Relaxed structures: Pnma Ca2SiO4(010) on P63/mmc AgCoO2(0001)

1 cell of Ca2SiO4(010) on 8 of AgCoO2(0001), with [001] along [1-100]; the film is strained by +2.1% and −2.6% in the plane and +0.3% along its normal. The learned potential PET-MAD placed the film on the substrate, for up to three pairs of terminations. DFT then relaxed up to 6 Å on each side of the interface, with the rest of the substrate held and the rest of the film rigid, and the same atoms of each slab alone.

The interface (32 Ag, 24 Ca, 32 Co, 112 O and 12 Si atoms), relaxed in r2SCAN+rVV10:
212
Lattice="0 4.9414 0 -11.4117 0 0 0 0 57.6" pbc="T T F"
Ag -9.978 0.669 6.561
Ag -7.125 0.669 6.561
Ag -4.272 0.669 6.561
Ag -1.419 0.669 6.561
O -8.559 1.622 8.244
O -5.706 1.622 8.244
O -2.853 1.622 8.244
O 0 1.622 8.244
O -9.985 4.153 8.286
O -7.132 4.153 8.286
O -4.279 4.153 8.286
O -1.426 4.153 8.286
Co -8.56 0.002 9.241
Co -5.707 0.002 9.241
Co -2.854 0.002 9.241
Co -0.002 0.002 9.241
Co -9.987 2.477 9.186
Co -7.134 2.477 9.186
Co -4.281 2.477 9.186
Co -1.428 2.477 9.186
O -8.559 3.282 10.148
O -5.707 3.282 10.148
O -2.854 3.282 10.148
O -0.001 3.282 10.148
O -9.987 0.843 10.165
O -7.134 0.843 10.165
O -4.281 0.843 10.165
O -1.428 0.843 10.165
Ag -9.985 0.824 12.257
Ag -7.132 0.824 12.257
Ag -4.279 0.824 12.257
Ag -1.427 0.824 12.257
Ag -8.559 3.294 12.257
Ag -5.706 3.294 12.257
Ag -2.853 3.294 12.257
Ag 0 3.294 12.257
O -9.985 0.824 14.359
O -7.132 0.824 14.359
O -4.279 0.824 14.359
O -1.427 0.824 14.359
O -8.559 3.294 14.359
O -5.706 3.294 14.359
O -2.853 3.294 14.359
O 0 3.294 14.359
Co -8.559 0 15.318
Co -5.706 0 15.318
Co -2.853 0 15.318
Co 0 0 15.318
Co -9.985 2.471 15.318
Co -7.132 2.471 15.318
Co -4.279 2.471 15.318
Co -1.427 2.471 15.318
O -8.559 1.647 16.276
O -5.706 1.647 16.276
O -2.853 1.647 16.276
O 0 1.647 16.276
O -9.985 4.118 16.276
O -7.132 4.118 16.276
O -4.279 4.118 16.276
O -1.427 4.118 16.276
Ag -8.559 1.647 18.378
Ag -5.706 1.647 18.378
Ag -2.853 1.647 18.378
Ag 0 1.647 18.378
Ag -9.985 4.118 18.378
Ag -7.132 4.118 18.378
Ag -4.279 4.118 18.378
Ag -1.427 4.118 18.378
O -8.559 1.647 20.48
O -5.706 1.647 20.48
O -2.853 1.647 20.48
O 0 1.647 20.48
O -9.985 4.118 20.48
O -7.132 4.118 20.48
O -4.279 4.118 20.48
O -1.427 4.118 20.48
Co -8.559 0 21.439
Co -5.706 0 21.439
Co -2.853 0 21.439
Co 0 0 21.439
Co -9.985 2.471 21.439
Co -7.132 2.471 21.439
Co -4.279 2.471 21.439
Co -1.427 2.471 21.439
O -9.985 0.824 22.398
O -7.132 0.824 22.398
O -4.279 0.824 22.398
O -1.427 0.824 22.398
O -8.559 3.294 22.398
O -5.706 3.294 22.398
O -2.853 3.294 22.398
O 0 3.294 22.398
Ag -9.985 0.824 24.499
Ag -7.132 0.824 24.499
Ag -4.279 0.824 24.499
Ag -1.427 0.824 24.499
Ag -8.559 3.294 24.499
Ag -5.706 3.294 24.499
Ag -2.853 3.294 24.499
Ag 0 3.294 24.499
O -9.994 0.82 26.614
O -7.135 0.805 26.597
O -4.27 0.814 26.589
O -1.414 0.814 26.609
O -11.398 3.295 26.624
O -8.561 3.26 26.609
O -5.716 3.28 26.595
O -2.845 3.28 26.596
Co -4.276 2.449 27.54
Co -8.552 4.918 27.534
Co -5.713 4.924 27.544
Co -11.409 0.005 27.579
Co -9.981 2.451 27.587
Co -7.135 2.46 27.571
Co -1.42 2.466 27.564
Co -2.841 4.932 27.551
O -8.555 1.602 28.55
O -5.698 1.632 28.503
O -2.871 1.622 28.472
O -7.107 4.1 28.498
O -4.279 4.116 28.478
O -1.432 4.114 28.547
O -0.003 1.655 28.581
O -9.973 4.116 28.568
Ca -0.021 3.348 30.121
Ag -8.337 0.232 30.246
Ag -4.617 4.126 30.505
Ag -3.192 1.637 30.601
Ag -6.026 1.705 30.631
O -1.726 2.882 31.663
O -7.517 3.77 31.656
O -10.663 2.903 32.538
O -4.952 3.81 32.643
O -6.529 1.009 32.834
Si -6.521 4.328 32.819
O -0.795 0.721 32.924
Ca -8.53 2.153 32.908
Si -0.755 2.317 32.861
Ca -2.715 4.497 33.011
O -1.31 3.077 34.214
O -7.059 3.59 34.184
Ca -5.22 2.123 34.329
Ca -10.882 4.522 34.314
O -3.432 0.662 34.835
O -9.121 1.078 34.825
O -5.699 0.642 36.112
O -11.394 1.066 36.11
Si -9.883 1.723 36.131
O -9.887 3.342 36.108
O -4.189 3.313 36.093
Si -4.182 4.932 36.131
Ca -2.038 2.107 36.171
Ca -7.759 4.537 36.175
O -3.421 0.62 37.444
O -9.136 1.089 37.449
Ca -5.27 2.087 37.82
Ca -10.979 4.559 37.819
O -1.41 3.089 38.19
O -7.121 3.556 38.195
O -0.663 0.827 39.511
O -6.346 0.883 39.511
Ca -8.48 2.048 39.511
Si -0.679 2.445 39.511
O -10.553 3.068 39.511
O -4.847 3.591 39.511
Si -6.381 4.207 39.512
Ca -2.771 4.604 39.512
O -1.406 3.088 40.835
O -7.119 3.556 40.829
Ca -5.271 2.088 41.204
Ca -10.975 4.557 41.203
O -3.422 0.62 41.577
O -9.134 1.089 41.573
O -5.696 0.582 42.896
O -11.402 1.112 42.894
Si -9.865 1.733 42.895
Ca -2.063 2.127 42.896
O -4.195 3.292 42.896
O -9.878 3.352 42.897
Ca -7.774 4.514 42.897
Si -4.162 4.91 42.895
O -3.421 0.62 44.212
O -9.136 1.089 44.217
Ca -5.27 2.087 44.587
Ca -10.979 4.559 44.586
O -1.41 3.089 44.958
O -7.121 3.556 44.963
O -4.8 3.583 46.241
Ca -2.735 4.592 46.242
O -0.68 0.833 46.29
O -6.326 0.86 46.284
Ca -8.536 2.082 46.267
Si -0.687 2.453 46.301
O -10.6 3.122 46.327
Si -6.344 4.186 46.252
O -7.031 3.463 47.546
O -1.501 3.037 47.616
Ca -5.168 2.047 47.888
Ca -11.082 4.65 48.147
O -9.237 1.11 48.201
O -3.349 0.482 48.442
Ca -7.895 4.61 49.277
O -9.762 3.492 49.441
O -5.767 0.445 49.486
Si -9.662 1.905 49.623
Ca -2.003 1.96 49.642
Si -4.224 4.826 49.704
O -4.29 3.196 49.776
O -11.198 1.336 49.885
O -8.297 1.614 50.565
O -3.755 0.657 51.049
Ca -5.755 1.899 51.072

The strained slab of Pnma Ca2SiO4(010) alone (24 Ca, 48 O and 12 Si atoms), relaxed in r2SCAN+rVV10:
84
Lattice="0 4.9414 0 -11.4117 0 0 0 0 33.6" pbc="T T F"
Ca -10.503 4.344 6.917
O -1.085 3.106 6.951
O -7.95 4.064 7.445
O -5.046 3.776 8.117
O -0.541 0.702 8.219
Si -0.613 2.332 8.295
Si -6.583 4.349 8.385
Ca -2.833 4.41 8.356
O -10.483 2.899 8.508
O -6.476 0.994 8.573
Ca -8.344 2.111 8.711
O -1.486 2.931 9.557
O -7.006 3.549 9.807
Ca -5.154 2.157 9.852
Ca -11.066 4.5 10.104
O -3.339 0.538 10.381
O -9.21 0.977 10.457
O -5.65 0.628 11.678
Si -9.906 1.695 11.75
O -9.924 3.312 11.717
O -4.159 3.276 11.714
Ca -7.715 4.527 11.738
Si -4.151 4.897 11.7
O -0.037 1.083 11.756
Ca -2.099 2.098 11.759
O -3.419 0.595 13.038
O -9.133 1.064 13.043
Ca -5.267 2.062 13.414
Ca -10.976 4.534 13.413
O -1.407 3.063 13.784
O -7.118 3.531 13.789
O -0.66 0.802 15.105
O -6.343 0.858 15.105
Ca -8.477 2.023 15.105
Si -0.676 2.42 15.106
O -10.55 3.043 15.105
O -4.844 3.566 15.105
Si -6.378 4.182 15.106
Ca -2.768 4.579 15.106
O -1.403 3.063 16.429
O -7.116 3.531 16.424
Ca -5.268 2.062 16.798
Ca -10.972 4.532 16.797
O -3.419 0.595 17.172
O -9.131 1.064 17.167
O -5.692 0.557 18.49
O -11.399 1.087 18.488
Si -9.862 1.708 18.489
Ca -2.06 2.102 18.49
O -9.875 3.327 18.491
O -4.191 3.267 18.49
Ca -7.771 4.489 18.491
Si -4.159 4.884 18.489
O -3.419 0.595 19.806
O -9.133 1.064 19.811
Ca -5.267 2.062 20.181
Ca -10.976 4.534 20.18
O -1.407 3.063 20.552
O -7.118 3.531 20.557
O -4.797 3.558 21.835
Si -6.341 4.16 21.846
Ca -2.732 4.567 21.836
O -6.323 0.834 21.878
O -0.677 0.807 21.884
Ca -8.533 2.057 21.861
Si -0.684 2.427 21.895
O -10.597 3.097 21.921
O -7.028 3.438 23.14
O -1.498 3.012 23.21
Ca -5.165 2.022 23.482
Ca -11.079 4.624 23.741
O -9.234 1.085 23.795
O -3.346 0.457 24.036
Ca -7.892 4.585 24.872
O -9.759 3.466 25.035
O -5.764 0.419 25.08
Si -9.659 1.88 25.217
Ca -2.001 1.935 25.236
Si -4.221 4.801 25.299
O -4.287 3.171 25.37
O -11.195 1.311 25.479
O -8.294 1.588 26.159
O -3.752 0.632 26.643
Ca -5.752 1.873 26.666
